Relaxed structures: amorphous SiO2/HfO2 with an oxide layer of 50% Be and 50% Ta

Each slab has the added oxide between SiO2 below and HfO2 above. Learned potentials melted, quenched and relaxed it. DFT then relaxed only its middle, for up to 12 steps.

A slab (Be4Hf24O110Si24Ta4), relaxed in r2SCAN:
166
Lattice="10.5 0 0 0 10.5 0 0 0 29" pbc="T T F"
O 0.204 5.249 5.353
O 2.096 7.242 5.486
O 9.776 2.42 5.607
O 10 7.893 5.708
O 7.37 8.236 5.691
O 7.091 1.838 5.753
O 4.869 7.239 5.822
O 8.949 10.359 5.816
Si 0.604 6.722 5.973
Si 8.625 1.405 6.239
Si 10.411 3.842 6.189
Si 3.409 7.758 6.33
Si 8.78 8.806 6.289
O 4.255 3.054 6.358
O 3.461 9.398 6.355
Si 6.324 7.329 6.543
Si 5.748 2.313 6.64
O 7.015 5.874 6.733
O 1.421 3.504 6.772
O 9.135 4.276 7.102
O 5.224 0.851 7.162
O 2.651 1.291 7.348
Si 2.862 2.906 7.279
Si 3.783 0.12 7.386
O 6.499 3.457 7.512
Si 7.624 4.631 7.556
O 0.657 6.54 7.59
O 3.221 7.095 7.809
O 8.755 1.414 7.882
O 8.639 8.682 7.938
O 6.136 8.044 8.007
Si 1.826 6.92 8.632
O 3.176 3.6 8.738
O 3.758 9.966 8.847
Si 7.291 8.768 8.897
O 7.843 4.937 9.12
O 7.026 10.352 9.145
Si 8.207 0.953 9.347
O 1.341 8.234 9.411
O 1.994 5.727 9.699
O 7.802 2.354 10.048
Si 2.663 4.325 10.088
Be 1.388 9.434 10.18
Si 8.057 3.933 10.387
O 7.617 8.238 10.374
Si 3.766 10.292 10.449
O 9.075 10.492 10.385
O 2.205 10.461 10.814
O 1.564 3.426 10.869
O 4.731 0.977 11.045
O 9.541 4.026 11.079
O 3.874 4.548 11.131
O 4.37 8.983 11.239
Si 8.161 9.469 11.332
O 6.976 4.46 11.433
Si 0.251 3.17 11.73
O 10.397 1.576 11.855
O 6.902 10.206 12.016
Si 5.682 0.731 12.374
O 3.449 6.762 12.502
O 9.058 8.795 12.477
Si 3.864 5.207 12.612
O 7.568 6.631 12.814
O 6.398 2.05 12.938
Si 6.881 5.184 12.856
Ta 3.983 8.486 13.032
O 5.329 5.149 13.276
O 0.402 3.215 13.437
Si 10.386 1.589 13.494
Si 8.652 7.612 13.539
O 4.754 0.041 13.566
O 2.779 4.476 13.558
O 2.253 8.965 13.582
O 7.657 4.27 13.959
O 8.88 1.427 14.053
O 9.973 6.884 14.051
O 0.917 0.649 14.236
O 5.32 7.992 14.18
Ta 7.408 2.532 14.572
Si 1.595 9.793 14.842
O 7.979 8.234 14.9
Be 6.467 8.496 15.085
Ta 1.907 4.315 15.254
O 5.809 1.96 15.466
O 2.965 10.228 15.61
O 0.553 8.921 15.655
Ta 4.723 0.423 15.835
O 0.176 4.853 15.753
Hf 10.006 7.204 16.043
O 2.494 2.765 16.059
O 2.862 5.617 16.145
O 5.965 9.614 16.067
O 8.319 2.995 16.201
Be 9.234 4.435 16.438
O 8.463 5.845 16.401
O 4.194 0.948 17.581
O 0.816 7.044 17.67
O 9.045 7.968 17.803
O 9.158 0.708 18.004
O 1.405 0.784 18.05
O 9.375 4.197 18.029
O 6.725 0.814 18.089
Hf 2.571 2.298 18.123
O 6.762 4.282 18.121
Hf 2.546 6.116 18.113
O 6.543 7.739 18.111
O 1.714 4.191 18.181
Hf 8.083 2.49 18.305
Hf 7.864 6.075 18.311
O 3.354 7.96 18.44
Hf 7.912 9.589 18.416
O 4.257 5.771 19.173
Be 2.845 9.198 19.214
O 4.191 2.659 19.391
Hf 0.08 0.721 19.515
Hf 5.318 0.856 19.503
Hf 0.007 7.733 19.494
Hf 5.169 7.78 19.536
Hf 0.183 4.234 19.561
Hf 5.472 4.247 19.624
O 9.357 6.077 19.71
O 9.464 2.488 19.795
O 9.388 9.465 19.819
O 4.171 9.721 19.786
O 1.471 9.351 19.925
O 1.466 2.469 20.005
O 6.72 2.495 20.025
O 1.449 6.074 19.985
O 6.656 9.525 20.004
O 6.607 6.04 20.068
O 0.276 0.759 21.671
O 5.524 0.758 21.672
O 0.275 4.257 21.668
O 5.524 4.258 21.673
O 0.274 7.764 21.67
O 5.525 7.757 21.67
O 2.804 0.762 21.865
O 8.054 0.756 21.87
O 2.803 4.261 21.867
O 8.051 4.255 21.867
O 2.802 7.763 21.862
O 8.053 7.759 21.868
Hf 1.689 2.511 22.153
Hf 6.938 2.505 22.157
Hf 1.689 6.013 22.15
Hf 6.939 6.007 22.155
Hf 1.686 9.512 22.151
Hf 6.938 9.508 22.156
Hf 4.272 0.759 23.257
Hf 9.526 0.757 23.259
Hf 4.275 4.26 23.258
Hf 9.526 4.256 23.254
Hf 4.272 7.761 23.253
Hf 9.525 7.76 23.256
O 0.32 2.511 23.627
O 5.569 2.508 23.63
O 0.321 6.012 23.624
O 5.571 6.012 23.63
O 0.316 9.512 23.626
O 5.563 9.508 23.624
O 3.127 2.512 23.682
O 8.379 2.508 23.684
O 3.129 6.013 23.677
O 8.381 6.007 23.679
O 3.122 9.512 23.681
O 8.374 9.508 23.689

A slab (Be4Hf24O110Si24Ta4), relaxed in r2SCAN:
166
Lattice="10.5 0 0 0 10.5 0 0 0 29" pbc="T T F"
O 7.592 0.254 5.504
O 5.003 0.852 5.495
O 8.409 8.034 5.51
O 10.147 10.115 5.73
O 2.281 0.068 5.781
O 4.732 4.597 5.944
O 7.334 5.437 5.882
O 6.743 2.852 6.05
Si 8.635 9.6 6.032
Si 6.46 1.243 6.165
O 3.147 2.494 6.248
O 2.041 4.934 6.218
Si 3.574 0.929 6.293
O 9.927 5.965 6.315
Si 8.407 6.592 6.34
Si 6.264 4.363 6.5
Si 3.355 4.049 6.633
Si 0.918 10.482 6.679
Si 0.693 5.272 7.086
O 0.814 1.424 7.401
O 8.428 9.501 7.641
O 3.861 0.274 7.769
O 6.341 0.931 7.757
O 0.218 3.897 7.75
O 7.872 6.981 7.832
O 5.873 8.886 7.948
O 0.94 9.397 7.883
O 6.105 4.55 8.132
O 3.555 4.084 8.258
O 1.153 6.205 8.313
Si 7.405 8.448 8.337
Si 5.293 10.36 8.409
Si 0.314 2.493 8.492
Si 1.023 7.905 8.789
O 9.287 2.164 8.885
Si 4.897 4.13 9.172
O 1.351 2.631 9.707
O 10.192 7.867 9.722
O 2.251 8.242 9.832
O 5.299 2.744 9.908
O 7.619 8.437 9.947
O 5.334 10.338 9.997
O 9.392 10.28 10.072
Si 8.994 1.317 10.262
O 4.622 5.211 10.348
O 1.782 0.26 10.519
Si 9.099 8.765 10.512
O 7.467 1.412 10.727
Si 1.212 1.685 11.004
Si 2.28 9.325 11.055
Si 6.187 2.295 11.185
O 10.106 1.774 11.386
O 8.586 5.585 11.365
Si 5.145 10.18 11.587
O 3.723 9.458 11.754
O 6.866 3.514 11.963
Si 4.44 5.231 11.968
O 5.211 1.276 12.086
O 9.208 8.649 12.148
O 1.98 2.238 12.276
Si 7.376 5.031 12.276
O 3.009 6.049 12.308
O 1.302 8.956 12.267
O 6.225 9.358 12.441
Be 9.656 5.387 12.524
O 5.921 5.82 12.487
O 4.198 3.787 12.604
O 0.65 4.525 12.709
O 0.303 6.758 12.97
Si 0.039 8.384 13.054
Be 1.147 3.151 13.198
Si 1.644 5.773 13.165
O 8.419 4.917 13.59
Hf 3.653 2.34 13.884
O 2.694 0.489 14.232
Ta 6.786 8.939 14.248
O 7.786 7.425 14.507
O 1.769 3.038 14.568
O 0.109 8.893 14.595
O 2.099 5.819 14.719
O 10.098 1.088 14.826
O 5.157 1.798 14.941
O 7.617 10.436 14.954
O 5.303 8.509 15.211
Ta 1.244 0.334 15.342
O 4.015 4.028 15.408
Hf 8.05 5.519 15.516
O 7.351 3.396 15.565
Hf 8.376 1.679 15.765
O 9.871 6.476 15.848
Si 2.842 5.017 15.931
Be 1.121 3.059 16.004
O 10.063 3.461 16.119
O 6.207 5.863 16.116
Hf 5.502 3.026 16.48
Ta 10.489 8.042 16.59
O 1.458 9.414 16.58
O 1.571 1.606 16.7
O 1.854 4.201 16.934
O 3.421 6.082 17.024
Hf 5.125 7.332 17
O 6.591 1.289 17.095
O 9.13 8.941 17.397
O 8.429 5.091 17.52
O 4.099 1.822 17.56
O 8.917 1.888 17.648
O 3.821 8.916 17.585
O 6.41 8.884 17.58
Hf 5.05 0.014 17.904
Ta 9.9 3.814 18.012
O 1.029 7.449 18.062
O 6.24 3.564 18.455
O 5.723 6.577 18.737
Hf 2.408 1.827 18.803
O 0.443 2.434 18.928
O 0.377 5.106 18.89
Hf 2.298 5.47 18.907
Hf 2.257 8.922 18.879
O 1.059 0.071 19.013
Be 10.299 0.934 19.022
Hf 7.366 1.901 19.002
Hf 7.787 9.002 18.992
Hf 7.184 5.396 19.085
O 3.549 0.155 19.438
O 6.319 0.171 19.41
O 3.125 3.696 19.427
O 8.902 0.257 19.51
O 8.589 3.61 19.545
O 8.371 7.146 19.496
O 3.148 7.168 19.562
O 2.186 1.901 21.139
O 2.183 5.405 21.143
O 2.181 8.897 21.139
O 7.434 1.905 21.15
O 7.43 5.407 21.156
O 7.428 8.9 21.152
O 4.714 1.901 21.34
O 9.961 1.903 21.345
O 4.713 5.401 21.337
O 9.959 5.402 21.344
O 4.71 8.898 21.346
O 9.957 8.898 21.348
Hf 3.601 0.149 21.622
Hf 8.849 0.15 21.634
Hf 3.599 3.65 21.622
Hf 8.847 3.651 21.637
Hf 3.596 7.149 21.625
Hf 8.843 7.151 21.639
Hf 0.939 1.899 22.728
Hf 6.184 1.899 22.734
Hf 0.934 5.399 22.73
Hf 6.178 5.4 22.737
Hf 0.937 8.897 22.729
Hf 6.182 8.898 22.737
O 2.232 0.147 23.093
O 7.479 0.152 23.105
O 2.232 3.646 23.096
O 7.478 3.647 23.111
O 2.232 7.152 23.103
O 7.479 7.154 23.117
O 5.037 0.151 23.156
O 10.292 0.15 23.157
O 5.035 3.653 23.154
O 10.291 3.653 23.159
O 5.035 7.147 23.156
O 10.29 7.147 23.161

A slab (Be4Hf24O110Si24Ta4), relaxed in r2SCAN:
166
Lattice="10.5 0 0 0 10.5 0 0 0 29" pbc="T T F"
O 1.678 7.81 5.3
O 2.26 10.498 5.533
O 1.025 2.388 5.742
O 1.518 5.007 5.798
O 9.948 6.637 5.765
O 4.038 8.484 5.952
O 7.526 5.428 6.071
Si 1.042 6.544 6.082
Si 2.509 8.99 6.058
Si 2.102 1.363 6.408
O 3.497 2.172 6.398
O 5.216 6.1 6.433
O 5.747 3.474 6.473
Si 0.705 3.779 6.517
O 9.637 4.157 6.491
O 5.687 0.768 6.558
Si 9.001 5.64 6.62
Si 6.244 4.941 6.918
Si 4.978 2.168 7.012
Si 4.938 7.596 6.96
O 6.199 8.6 7.233
O 2.074 9.091 7.611
O 1.365 6.654 7.681
Si 6.011 10.142 7.699
O 1.629 1.094 7.956
O 0.963 3.523 8.12
O 8.922 6.267 8.111
O 4.189 7.248 8.329
O 7.383 0.137 8.367
O 9.574 1.588 8.416
O 6.573 4.87 8.525
Si 1.471 7.997 8.606
O 4.911 2.234 8.655
O 4.709 10.22 8.725
Si 0.591 2.062 8.76
O 10.448 8.305 9.033
Si 8.236 1.189 9.235
Si 9.101 7.441 9.362
O 7.347 2.523 9.528
Si 4.84 0.938 9.732
O 3.023 5.25 9.736
Si 3.625 6.778 9.723
Si 7.097 4.089 9.889
O 7.84 8.441 9.855
O 2.344 7.76 9.952
O 0.879 1.783 10.321
O 3.491 0.956 10.539
O 8.576 4.408 10.533
O 6.076 0.323 10.647
O 8.603 0.353 10.578
O 9.465 6.721 10.778
O 4.856 6.883 10.776
Si 7.397 9.771 10.805
O 5.94 4.454 11.017
Si 2.398 4.639 11.127
Si 2.21 1.605 11.25
O 0.79 4.873 11.154
Si 9.713 5.24 11.36
O 2.688 3.116 11.469
Si 5.015 5.604 11.77
O 3.452 5.307 12.191
O 7.214 9.332 12.348
O 2.019 0.73 12.565
O 9.466 5.13 12.979
O 4.662 9.721 13.038
O 5.714 6.023 13.158
Si 6.228 9.782 13.579
Be 8.812 6.273 13.857
Ta 3.146 10.338 13.987
O 1.748 9.106 14.125
O 6.441 0.799 14.16
O 1.226 3.603 14.206
O 9.315 7.703 14.241
Be 10.068 3.977 14.315
O 3.306 1.716 14.602
O 9.268 2.625 14.73
O 6.585 8.774 14.797
O 7.671 5.812 14.859
Si 1.883 2.348 15.026
O 3.651 5.28 14.951
Ta 5.53 5.552 14.993
Be 8.086 8.586 15.198
O 0.905 1.063 15.288
Hf 0.242 8.668 15.292
O 9.048 10.075 15.31
O 5.953 3.759 15.35
O 10.124 5.028 15.519
O 3.989 9.759 15.593
Hf 1.836 5.142 15.746
Hf 6.319 1.9 15.783
Ta 9.536 1.264 15.941
O 1.262 7.076 15.917
O 5.403 6.851 16.328
O 1.972 3.098 16.507
Ta 8.676 6.019 16.542
O 8.421 7.82 16.568
Hf 5.034 8.717 16.911
O 7.954 1.864 16.995
O 4.987 1.691 17.136
O 0.282 9.031 17.344
O 6.539 9.959 17.415
O 7.287 5.278 17.517
O 2.515 5.552 17.602
O 10.399 1.192 17.736
O 3.179 8.242 17.838
O 10.165 6.041 17.899
O 2.982 0.438 18.021
Hf 1.387 7.399 18.064
Hf 1.748 1.95 18.299
Si 4.962 2.023 18.698
Be 7.962 2.193 18.736
O 3.658 2.962 18.941
O 6.346 2.846 18.986
O 8.703 3.518 19.128
O 5.123 8.772 19.205
Hf 10.221 10.006 19.212
O 1.259 3.633 19.32
Hf 6.849 4.806 19.408
Hf 3.051 4.852 19.401
O 8.632 8.851 19.38
Hf 3.238 9.637 19.422
Hf 6.916 9.775 19.353
Hf 10.11 4.819 19.503
O 1.343 8.776 19.622
O 8.27 0.913 19.677
O 4.949 5.569 19.73
O 4.97 0.814 19.803
O 1.304 0.854 19.943
O 1.463 6.139 19.891
O 8.391 5.96 19.986
O 3.166 4.859 21.545
O 6.668 4.859 21.546
O 10.169 4.86 21.548
O 3.168 10.109 21.534
O 6.665 10.111 21.534
O 10.168 10.114 21.532
O 3.167 2.135 21.729
O 6.667 2.135 21.732
O 10.167 2.14 21.73
O 3.168 7.383 21.739
O 6.669 7.383 21.738
O 10.168 7.386 21.728
Hf 1.417 1.02 22.016
Hf 4.916 1.019 22.014
Hf 8.418 1.022 22.015
Hf 1.417 6.268 22.029
Hf 4.918 6.269 22.03
Hf 8.418 6.268 22.03
Hf 3.168 3.601 23.124
Hf 6.668 3.601 23.126
Hf 10.168 3.602 23.128
Hf 3.168 8.857 23.121
Hf 6.669 8.858 23.12
Hf 10.168 8.856 23.115
O 1.417 2.452 23.547
O 4.916 2.452 23.545
O 8.417 2.452 23.548
O 1.419 4.894 23.501
O 4.916 4.894 23.499
O 8.416 4.894 23.502
O 1.416 10.147 23.487
O 4.916 10.148 23.488
O 8.414 10.147 23.484
O 1.413 7.707 23.55
O 4.918 7.707 23.553
O 8.421 7.708 23.55

A slab (Be4Hf24O110Si24Ta4), relaxed in r2SCAN:
166
Lattice="10.5 0 0 0 10.5 0 0 0 29" pbc="T T F"
O 5.72 2.302 5.437
O 0.426 2.668 5.372
O 3.056 2.138 5.495
O 8.345 2.953 5.525
O 6.562 4.777 6.003
Si 6.883 3.196 6.133
Si 9.728 3.36 6.233
Si 4.426 1.811 6.285
Si 1.737 2.535 6.328
O 4.343 6.039 6.327
O 10.031 4.957 6.358
O 3.531 8.483 6.406
O 1.696 6.511 6.506
O 4.562 0.267 6.662
Si 3.181 6.99 6.907
O 1.871 3.975 7.097
Si 5.746 5.693 7.052
Si 0.891 5.282 7.198
O 1.403 1.349 7.404
O 6.633 6.939 7.54
Si 4.098 9.515 7.529
O 4.299 2.592 7.709
O 6.863 2.815 7.727
O 9.836 2.84 7.787
O 9.449 0.381 8.262
Si 0.095 1.511 8.36
O 5.412 4.876 8.413
O 5.341 8.984 8.418
Si 5.512 3.273 8.528
O 3.284 7.019 8.542
O 7.892 8.933 8.589
O 0.522 5.616 8.737
Si 6.588 8.017 8.744
O 2.936 9.624 8.68
Si 8.495 10.165 9.335
Si 2.864 8.208 9.558
O 1.264 8.336 9.646
O 7.296 0.588 9.93
O 0.406 1.506 9.943
O 5.699 2.772 10.028
O 6.882 7.404 10.155
Si 10.371 5.739 10.34
O 9.36 9.463 10.51
O 8.694 5.524 10.592
Si 6.273 1.479 10.807
Si 0.261 8.722 10.824
O 3.652 7.717 10.893
O 0.746 4.663 11.214
O 10.459 7.155 11.204
Si 7.423 6.382 11.257
O 4.922 0.765 11.384
Si 0.427 1.016 11.501
O 5.932 5.874 11.704
O 0.978 9.963 11.66
Si 4.781 7.137 11.998
O 7.062 1.962 12.126
O 1.387 2.202 12.092
O 9.506 1.062 12.274
O 5.639 8.454 12.272
Si 0.889 3.708 12.537
O 8.022 7.261 12.604
Si 8.121 1.196 13.107
Ta 4.248 1.301 13.097
Be 6.866 8.659 13.128
O 9.939 3.614 13.184
O 3.955 6.383 13.18
O 4.213 3.093 13.439
O 7.556 10.223 13.55
O 2.72 0.37 13.677
O 1.828 4.086 13.819
O 8.074 5.039 13.876
Si 8.797 6.49 13.874
O 10.389 6.701 14.054
O 5.329 0.711 14.394
O 8.198 2.23 14.378
Si 8.898 3.705 14.414
Hf 3.789 4.917 14.467
O 6.378 8.411 14.611
Be 6.357 10.11 14.758
Si 1.639 0.321 14.899
O 0.831 1.697 14.883
O 0.906 9.399 14.937
Be 1.638 2.986 14.979
O 8.482 7.27 15.287
O 5.417 4.872 15.637
Hf 0.029 7.837 15.786
O 9.409 4.136 15.872
O 2.675 5.834 15.887
O 2.754 3.155 16.074
O 2.59 0.443 16.303
O 6.387 9.969 16.338
Ta 7.007 8.104 16.364
Be 3.41 1.827 16.522
O 9.197 9.158 16.656
O 5.456 7.27 17.081
O 0.293 6.316 17.322
Hf 2.251 4.899 17.507
Hf 5.917 5.171 17.482
O 7.779 6.386 17.534
O 4.474 1.587 17.595
O 1.083 8.651 17.602
O 7.469 3.838 17.824
Hf 9.329 4.808 17.791
O 0.372 0.613 17.937
O 7.656 0.957 17.917
O 0.601 3.678 17.853
O 3.956 9.311 17.955
O 4.136 4.374 18.082
Ta 2.211 10.134 18.123
Hf 5.733 10.455 18.22
O 7.397 8.936 18.282
Ta 9.121 10.281 18.268
O 2.487 6.469 18.955
Hf 0.683 7.431 19.226
O 2.406 1.146 19.282
Hf 4.181 2.7 19.346
Hf 4.237 7.672 19.287
Hf 0.582 2.317 19.354
Hf 7.544 2.465 19.371
O 5.832 6.423 19.433
Hf 7.673 7.306 19.439
O 9.447 6.332 19.499
O 9.3 1.181 19.718
O 5.824 1.288 19.69
O 9.328 3.689 19.687
O 9.494 8.944 19.665
O 2.305 3.614 19.804
O 2.233 8.955 19.79
O 5.882 3.748 19.857
O 5.605 9.07 19.85
O 4.084 2.565 21.449
O 0.581 7.816 21.442
O 4.083 7.817 21.443
O 7.587 7.812 21.444
O 0.582 2.565 21.452
O 7.592 2.563 21.453
O 0.58 5.09 21.644
O 4.081 5.09 21.646
O 7.584 5.089 21.645
O 0.581 10.343 21.636
O 4.086 10.343 21.638
O 7.585 10.34 21.634
Hf 2.329 3.976 21.935
Hf 5.832 3.978 21.936
Hf 9.332 3.972 21.939
Hf 2.331 9.229 21.922
Hf 5.834 9.226 21.926
Hf 9.333 9.223 21.922
Hf 0.582 1.308 23.032
Hf 4.085 1.312 23.031
Hf 7.585 1.305 23.032
Hf 0.58 6.564 23.028
Hf 4.08 6.565 23.029
Hf 7.583 6.562 23.031
O 2.334 2.603 23.406
O 5.832 2.604 23.406
O 9.333 2.6 23.414
O 2.329 7.856 23.395
O 5.828 7.858 23.401
O 9.332 7.855 23.4
O 2.332 0.162 23.451
O 5.837 0.161 23.454
O 9.331 0.157 23.452
O 2.329 5.415 23.459
O 5.832 5.417 23.458
O 9.33 5.413 23.462

A slab (Be4Hf24O110Si24Ta4), relaxed in r2SCAN:
166
Lattice="10.5 0 0 0 10.5 0 0 0 29" pbc="T T F"
O 8.34 2.939 5.337
O 9.342 5.638 5.576
O 2.795 9.296 5.767
O 4.373 0.968 5.925
O 0.444 3.66 5.935
O 0.24 7.899 5.901
Si 9.357 4.074 6.023
O 2.63 5.498 6.042
O 7.881 7.636 6.298
O 5.598 9.187 6.347
Si 9.432 7.019 6.444
O 2.979 3.093 6.542
O 5.832 3.13 6.465
Si 4.148 9.952 6.473
O 5.072 6.774 6.635
Si 1.552 8.604 6.64
Si 7.42 2.819 6.745
Si 1.805 4.212 6.667
Si 4.413 2.364 6.774
Si 6.339 7.835 6.912
Si 3.541 6.37 7.09
O 8.438 3.956 7.421
O 2.469 7.542 7.505
O 0.802 9.751 7.504
O 7.462 1.465 7.679
O 9.897 6.681 7.984
O 1.189 4.68 8.124
O 3.784 10.035 8.065
O 4.423 2.023 8.362
O 3.766 5.393 8.365
O 6.7 7.83 8.489
Si 0.62 0.262 8.743
O 9.77 1.144 8.729
O 1.883 1.278 8.743
Si 3.447 0.871 8.927
Si 0.252 5.694 8.985
Si 8.202 1.289 9.133
O 7.616 10.287 9.557
O 1.537 6.527 9.666
O 5.94 4.377 9.794
Si 4.402 4.915 9.77
Si 7.291 8.701 9.783
O 8.675 7.977 10.138
O 0.474 9.982 10.148
O 7.742 2.399 10.175
O 9.828 5.579 10.314
O 3.692 0.586 10.499
O 4.232 6.348 10.512
O 3.089 8.572 10.52
O 3.506 3.821 10.604
Si 2.714 7.005 10.618
Si 6.7 3.415 10.905
Si 9.453 6.987 11.144
O 6.306 8.549 11.081
Si 3.316 9.859 11.484
O 0.272 7.851 11.6
O 5.529 2.641 11.732
Si 0.479 9.457 11.668
O 7.581 4.281 11.913
Si 4.074 3.314 12.084
O 2.452 6.532 12.154
O 1.911 9.956 12.276
O 8.58 6.633 12.414
Si 5.758 8.615 12.6
O 4.514 9.714 12.584
O 9.836 9.987 12.691
O 4.406 4.719 12.873
O 3.105 2.499 13.036
Si 3.769 6.172 13.014
O 5.019 7.228 13.11
Ta 8.462 4.948 13.46
O 10.446 5.44 13.824
O 6.742 9.024 13.784
O 8.724 3.285 14.171
Si 9.888 9.944 14.325
O 0.498 2.164 14.545
O 3.137 6.445 14.499
Be 9.505 2.092 14.645
O 7.117 5.462 14.617
O 0.883 10.135 14.808
O 8.876 0.633 14.878
Hf 2.292 2.389 14.917
Be 4.57 10.256 14.856
Be 4.401 7.278 15.047
Ta 1.206 5.857 15.103
O 9.221 8.65 15.102
O 3.335 0.613 15.185
O 4.091 8.765 15.259
O 5.8 0.511 15.451
O 2.089 4.309 15.5
Hf 7.331 9.734 15.567
O 1.115 7.747 15.818
O 5.313 3.333 15.956
Hf 2.283 9.472 15.983
O 5.3 6.624 16.095
Ta 6.255 4.887 16.279
O 10.421 5.762 16.506
O 7.835 4.295 16.975
Hf 4.785 1.546 17.086
O 2.645 2.083 17.084
Ta 9.958 7.941 17.097
O 6.452 8.858 17.061
O 9.876 2.558 17.278
O 8.428 6.92 17.407
O 8.852 9.694 17.422
O 3.073 6.763 17.503
O 0.976 9.755 17.608
O 3.689 9.809 17.605
Hf 4.736 7.948 17.771
Hf 9.681 4.417 17.86
Hf 10.041 0.837 18.117
O 6.16 0.741 18.238
O 5.833 5.513 18.283
O 4.551 3.094 18.391
O 0.429 7.37 18.574
O 1.124 4.461 18.703
Be 4.788 4.505 18.829
Hf 2.523 2.886 18.992
Hf 2.086 6.336 19.125
Hf 7.29 9.828 19.065
Hf 7.46 6.576 19.22
Hf 2.384 10.089 19.207
O 1.081 1.274 19.264
O 5.974 8.092 19.36
O 8.722 0.819 19.539
O 8.747 4.97 19.531
O 3.545 1.114 19.642
O 3.501 4.823 19.645
O 3.195 8.178 19.61
O 8.565 8.211 19.661
O 2.205 2.94 21.279
O 7.457 2.939 21.27
O 2.207 6.439 21.281
O 7.458 6.439 21.27
O 2.205 9.941 21.28
O 7.456 9.94 21.27
O 4.731 2.935 21.475
O 9.984 2.937 21.47
O 4.732 6.434 21.473
O 9.985 6.437 21.468
O 4.731 9.935 21.475
O 9.983 9.935 21.471
Hf 3.618 1.186 21.767
Hf 8.87 1.186 21.755
Hf 3.618 4.685 21.766
Hf 8.87 4.686 21.754
Hf 3.62 8.185 21.765
Hf 8.871 8.185 21.754
Hf 0.953 2.935 22.863
Hf 6.207 2.934 22.857
Hf 0.953 6.435 22.862
Hf 6.207 6.434 22.856
Hf 0.953 9.934 22.863
Hf 6.207 9.934 22.857
O 2.248 1.188 23.239
O 7.5 1.188 23.227
O 2.248 4.685 23.238
O 7.5 4.687 23.225
O 2.248 8.188 23.236
O 7.499 8.187 23.224
O 5.061 1.184 23.288
O 10.307 1.185 23.283
O 5.06 4.685 23.288
O 10.306 4.686 23.284
O 5.06 8.184 23.288
O 10.306 8.184 23.285
